Relaxed structures: Sc3IrGa2Al3

The outermost plane of Ga on both faces of a (10-10) film of Sc3IrGa2Al3 was replaced by Si, In or Sn. The film has 18 atoms in its cell. They relaxed, at the in-plane lattice that an earlier step gave it.

A (10-10) film of Sc3IrGa2Al3, about 12 Å thick (on the ordered crystal's own axes), relaxed in PBEsol:
18
Lattice="6.6253 0 0 0 4.0899 0 0 0 23.5453" pbc="T T F"
Sc 4.678 0 6.652
Ga 6.57 2.045 6.833
Al 2.421 2.045 7.597
Sc 0.552 0 8.854
Ir 3.349 0 8.863
Al 4.927 2.045 8.896
Al 2.564 2.045 10.279
Ga 0.035 2.045 10.813
Sc 4.718 0 11.295
Sc 1.405 0 12.25
Ga 3.348 2.045 12.732
Al 5.877 2.045 13.267
Al 1.615 2.045 14.649
Ir 0.036 0 14.683
Sc 3.865 0 14.691
Al 5.734 2.045 15.948
Ga 3.257 2.045 16.713
Sc 1.365 0 16.894

A (10-10) film of Sc3IrGa2Al3, about 12 Å thick (on the ordered crystal's own axes), relaxed in r2SCAN:
18
Lattice="6.6253 0 0 0 4.0899 0 0 0 23.5453" pbc="T T F"
Sc 4.696 0 6.596
Ga 6.576 2.045 6.793
Al 2.413 2.045 7.586
Sc 0.542 0 8.836
Ir 3.35 0 8.825
Al 4.922 2.045 8.863
Al 2.568 2.045 10.264
Ga 0.033 2.045 10.808
Sc 4.714 0 11.285
Sc 1.401 0 12.261
Ga 3.346 2.045 12.737
Al 5.881 2.045 13.282
Ir 0.037 0 14.721
Sc 3.854 0 14.71
Al 1.609 2.045 14.682
Al 5.726 2.045 15.96
Ga 3.264 2.045 16.752
Sc 1.383 0 16.949

A (10-10) film of Sc3IrGa2Al3, about 12 Å thick (on the ordered crystal's own axes), with Si for the outermost Ga, relaxed in PBEsol:
18
Lattice="6.6253 0 0 0 4.0899 0 0 0 23.2422" pbc="T T F"
Sc 4.784 0 6.549
Si 6.554 2.045 6.835
Al 2.42 2.045 7.442
Sc 0.547 0 8.706
Ir 3.326 0 8.707
Al 4.915 2.045 8.772
Al 2.539 2.045 10.121
Ga 0.021 2.045 10.683
Sc 4.707 0 11.139
Sc 1.394 0 12.103
Ga 3.334 2.045 12.56
Al 5.851 2.045 13.121
Ir 0.014 0 14.536
Sc 3.86 0 14.537
Al 1.602 2.045 14.47
Al 5.733 2.045 15.8
Si 3.242 2.045 16.407
Sc 1.471 0 16.693

A (10-10) film of Sc3IrGa2Al3, about 12 Å thick (on the ordered crystal's own axes), with Si for the outermost Ga, relaxed in r2SCAN:
18
Lattice="6.6253 0 0 0 4.0899 0 0 0 23.2422" pbc="T T F"
Sc 4.788 0 6.497
Si 6.565 2.045 6.796
Al 2.423 2.045 7.42
Sc 0.54 0 8.69
Ir 3.331 0 8.674
Al 4.912 2.045 8.739
Al 2.54 2.045 10.104
Ga 0.017 2.045 10.679
Sc 4.7 0 11.128
Sc 1.387 0 12.115
Ga 3.329 2.045 12.563
Al 5.853 2.045 13.139
Al 1.599 2.045 14.503
Ir 0.018 0 14.568
Sc 3.852 0 14.552
Al 5.735 2.045 15.823
Si 3.252 2.045 16.446
Sc 1.475 0 16.745

A (10-10) film of Sc3IrGa2Al3, about 12 Å thick (on the ordered crystal's own axes), with In for the outermost Ga, relaxed in PBEsol:
18
Lattice="6.6253 0 0 0 4.0899 0 0 0 23.2422" pbc="T T F"
Sc 4.444 0 6.418
In 6.605 2.045 6.35
Al 2.487 2.045 7.439
Sc 0.585 0 8.72
Al 4.94 2.045 8.727
Ir 3.37 0 8.759
Al 2.577 2.045 10.134
Ga 0.053 2.045 10.648
Sc 4.753 0 11.163
Sc 1.44 0 12.079
Ga 3.365 2.045 12.594
Al 5.89 2.045 13.109
Ir 0.057 0 14.483
Sc 3.898 0 14.522
Al 1.627 2.045 14.515
Al 5.799 2.045 15.803
Sc 1.131 0 16.824
In 3.293 2.045 16.892

A (10-10) film of Sc3IrGa2Al3, about 12 Å thick (on the ordered crystal's own axes), with In for the outermost Ga, relaxed in r2SCAN:
18
Lattice="6.6253 0 0 0 4.0899 0 0 0 23.2422" pbc="T T F"
In 6.62 2.045 6.287
Sc 4.434 0 6.353
Al 2.491 2.045 7.418
Sc 0.579 0 8.7
Ir 3.375 0 8.729
Al 4.931 2.045 8.7
Al 2.58 2.045 10.116
Ga 0.051 2.045 10.641
Sc 4.753 0 11.16
Sc 1.44 0 12.082
Ga 3.363 2.045 12.602
Al 5.893 2.045 13.126
Ir 0.062 0 14.513
Sc 3.892 0 14.542
Al 1.619 2.045 14.542
Al 5.804 2.045 15.825
Sc 1.121 0 16.889
In 3.307 2.045 16.955

A (10-10) film of Sc3IrGa2Al3, about 12 Å thick (on the ordered crystal's own axes), with Sn for the outermost Ga, relaxed in PBEsol:
18
Lattice="6.6253 0 0 0 4.0899 0 0 0 23.2422" pbc="T T F"
Sc 4.547 0 6.471
Sn 6.6 2.045 6.471
Al 2.521 2.045 7.425
Sc 0.558 0 8.714
Ir 3.344 0 8.783
Al 4.925 2.045 8.751
Al 2.548 2.045 10.127
Ga 0.034 2.045 10.662
Sc 4.737 0 11.169
Sc 1.425 0 12.073
Ga 3.347 2.045 12.58
Al 5.86 2.045 13.115
Ir 0.031 0 14.459
Sc 3.871 0 14.528
Al 1.612 2.045 14.491
Al 5.834 2.045 15.817
Sc 1.234 0 16.772
Sn 3.287 2.045 16.771

A (10-10) film of Sc3IrGa2Al3, about 12 Å thick (on the ordered crystal's own axes), with Sn for the outermost Ga, relaxed in r2SCAN:
18
Lattice="6.6253 0 0 0 4.0899 0 0 0 23.2422" pbc="T T F"
Sc 4.548 0 6.417
Sn 6.613 2.045 6.428
Al 2.529 2.045 7.399
Sc 0.55 0 8.691
Al 4.917 2.045 8.721
Ir 3.345 0 8.761
Al 2.55 2.045 10.109
Ga 0.03 2.045 10.654
Sc 4.733 0 11.165
Sc 1.421 0 12.077
Ga 3.342 2.045 12.589
Al 5.862 2.045 13.133
Ir 0.033 0 14.481
Al 1.604 2.045 14.521
Sc 3.863 0 14.551
Al 5.841 2.045 15.843
Sc 1.235 0 16.825
Sn 3.3 2.045 16.814
